Relaxed structures: Pm-3m K3OI(110) on I-42d CuGaS2(110)

2 cells of K3OI(110) on 2 of CuGaS2(110), with [1-10] along [1-10]; the film is strained by +0.9% and −0.5% in the plane and −0.1% along its normal. The learned potential PET-MAD placed the film on the substrate, for up to three pairs of terminations. DFT then relaxed up to 6 Å on each side of the interface, with the rest of the substrate held and the rest of the film rigid, and the same atoms of each slab alone.

The interface (24 Cu, 24 Ga, 10 I, 30 K, 10 O and 48 S atoms), relaxed in r2SCAN+rVV10:
146
Lattice="4.3727 6.0972 0 -8.5019 6.0972 0 0 0 56" pbc="T T F"
S -3.189 2.337 7.499
S -5.254 8.434 7.499
S -7.486 5.406 7.823
S -1.048 5.406 7.823
Ga -5.573 6.471 8.344
Ga 0.864 6.471 8.344
Cu -1.369 3.237 8.352
Cu -3.434 9.334 8.352
Cu -6.149 8.968 9.52
Cu 0.289 8.968 9.52
S 0.088 2.283 9.731
S -4.242 5.25 9.698
S 2.195 5.25 9.698
Ga -2.126 6.092 9.696
Ga 4.312 6.092 9.696
S -1.976 8.38 9.731
S -3.174 2.287 11.565
Ga -1.013 3.061 11.575
S -7.455 5.346 11.582
S -1.018 5.346 11.582
Cu -5.294 6.093 11.56
Cu 1.143 6.093 11.56
S -5.239 8.384 11.565
Ga -3.078 9.158 11.575
S -4.22 5.337 13.449
S 2.218 5.337 13.449
Cu 0 0 13.451
S 0.029 2.285 13.453
Ga -4.251 3.049 13.451
Ga 2.186 3.049 13.451
Cu -2.065 6.097 13.451
S -2.035 8.382 13.453
S -3.187 2.288 15.329
Cu -1.032 3.049 15.327
S -1.003 5.334 15.325
Ga -5.283 6.097 15.327
Ga 1.154 6.097 15.327
S -5.252 8.385 15.329
Cu -3.097 9.146 15.327
S -3.067 11.431 15.325
Ga 0 0 17.203
S 0.031 2.288 17.201
Cu -4.251 3.049 17.203
Cu 2.186 3.049 17.203
S -4.221 5.334 17.204
S 2.216 5.334 17.204
Ga -2.065 6.097 17.203
S -2.033 8.385 17.201
Ga -1.032 3.049 19.078
S -7.438 5.337 19.08
S -1.001 5.337 19.08
Cu -5.283 6.097 19.078
Cu 1.154 6.097 19.078
S -5.254 8.382 19.077
S 1.183 8.382 19.077
Ga -3.097 9.146 19.078
Cu 0 0 20.954
S 0.029 2.285 20.956
Ga -4.251 3.049 20.954
Ga 2.186 3.049 20.954
S -4.22 5.337 20.952
S 2.218 5.337 20.952
Cu -2.065 6.097 20.954
S -2.035 8.382 20.956
S -3.187 2.288 22.832
Cu -1.032 3.049 22.83
S -1.003 5.334 22.828
Ga -5.283 6.097 22.83
Ga 1.154 6.097 22.83
S -5.252 8.385 22.832
Cu -3.097 9.146 22.83
S -3.067 11.431 22.828
Ga 0.014 0.023 24.694
S 0.026 2.304 24.693
S -4.189 5.333 24.706
S 2.238 5.33 24.713
Ga -2.036 6.123 24.701
S -2.05 8.403 24.707
Cu -6.319 9.138 24.728
Cu 0.119 9.128 24.788
Ga -1.091 3.025 26.57
S -7.419 5.326 26.559
S -0.937 5.324 26.556
S 1.203 8.238 26.623
S -5.273 8.255 26.575
Ga -3.161 9.107 26.614
Cu -5.136 5.883 26.753
Cu 1.346 5.872 26.791
Ga -4.669 3.568 27.639
Ga 1.899 3.501 27.812
Cu 3.998 6.29 27.938
Cu -2.314 6.352 27.967
S 0.031 2.358 28.461
S -2.076 8.502 28.506
S -4.12 5.419 28.784
S 2.224 5.398 28.85
K -6.562 6.511 30.547
K -2.225 3.521 30.582
K -3.093 6.917 31.727
K 1.171 3.891 31.785
O -5.487 8.085 32.149
O -1.206 5.054 32.219
I 3.288 6.801 32.327
I -0.98 9.801 32.314
K -0.004 6.72 33.804
K -4.258 9.745 33.778
K -2.199 3.678 34.092
K -6.433 6.708 34.064
K 3.167 6.64 35.814
K -1.093 9.686 35.809
I 1.014 3.636 35.874
I -3.25 6.689 35.88
O 1.044 8.172 35.889
O -3.21 11.216 35.871
K -2.23 3.609 37.682
K -6.481 6.658 37.682
K -0.044 6.658 37.682
K -4.295 9.707 37.682
K 0.989 3.609 39.539
O -1.137 5.134 39.539
K -3.262 6.658 39.539
I 3.175 6.658 39.539
O -5.388 8.182 39.539
I -1.076 9.707 39.539
K -2.23 3.609 41.397
K -6.481 6.658 41.397
K -0.044 6.658 41.397
K -4.295 9.707 41.397
I 0.989 3.609 43.255
I -3.262 6.658 43.255
K 3.175 6.658 43.255
O 1.049 8.182 43.255
K -1.076 9.707 43.255
O -3.202 11.231 43.255
K -2.178 3.681 44.968
K -6.429 6.73 44.968
K 0.038 6.774 45.273
K -4.213 9.823 45.273
O -1.174 5.084 46.893
I 3.308 6.842 46.941
O -5.425 8.133 46.893
I -0.943 9.891 46.941
K 1.197 3.902 46.96
K -3.054 6.951 46.96
K -2.208 3.642 48.504
K -6.459 6.691 48.504

The strained slab of Pm-3m K3OI(110) alone (10 I, 30 K and 10 O atoms), relaxed in r2SCAN+rVV10:
50
Lattice="4.3727 6.0972 0 -8.5019 6.0972 0 0 0 32" pbc="T T F"
K -2.216 3.626 7.067
K -6.467 6.676 7.067
K 1.195 3.895 8.578
O -1.179 5.074 8.641
I 3.298 6.826 8.587
K -3.056 6.944 8.578
O -5.429 8.123 8.641
I -0.954 9.876 8.587
K 0.031 6.76 10.289
K -4.219 9.809 10.29
K -2.169 3.695 10.575
K -6.419 6.743 10.576
I 1.026 3.662 12.291
I -3.224 6.711 12.291
K 3.18 6.665 12.291
O 1.051 8.185 12.284
K -1.071 9.713 12.292
O -3.199 11.234 12.285
K -2.226 3.618 14.138
K -6.477 6.667 14.138
K -0.039 6.667 14.138
K -4.29 9.715 14.138
K 0.993 3.618 15.996
O -1.133 5.142 15.996
K -3.258 6.667 15.996
I 3.179 6.667 15.996
O -5.383 8.191 15.996
I -1.072 9.715 15.996
K -2.226 3.618 17.853
K -6.477 6.667 17.853
K -0.039 6.667 17.853
K -4.29 9.715 17.853
I 0.993 3.618 19.711
I -3.258 6.667 19.711
K 3.179 6.667 19.711
O 1.054 8.191 19.711
K -1.072 9.715 19.711
O -3.197 11.239 19.711
K -2.174 3.69 21.425
K -6.425 6.738 21.425
K 0.042 6.783 21.73
K -4.209 9.832 21.73
O -1.17 5.093 23.35
O -5.42 8.142 23.35
K 1.201 3.911 23.416
I 3.312 6.851 23.398
K -3.05 6.96 23.416
I -0.939 9.899 23.398
K -2.204 3.651 24.96
K -6.454 6.699 24.96
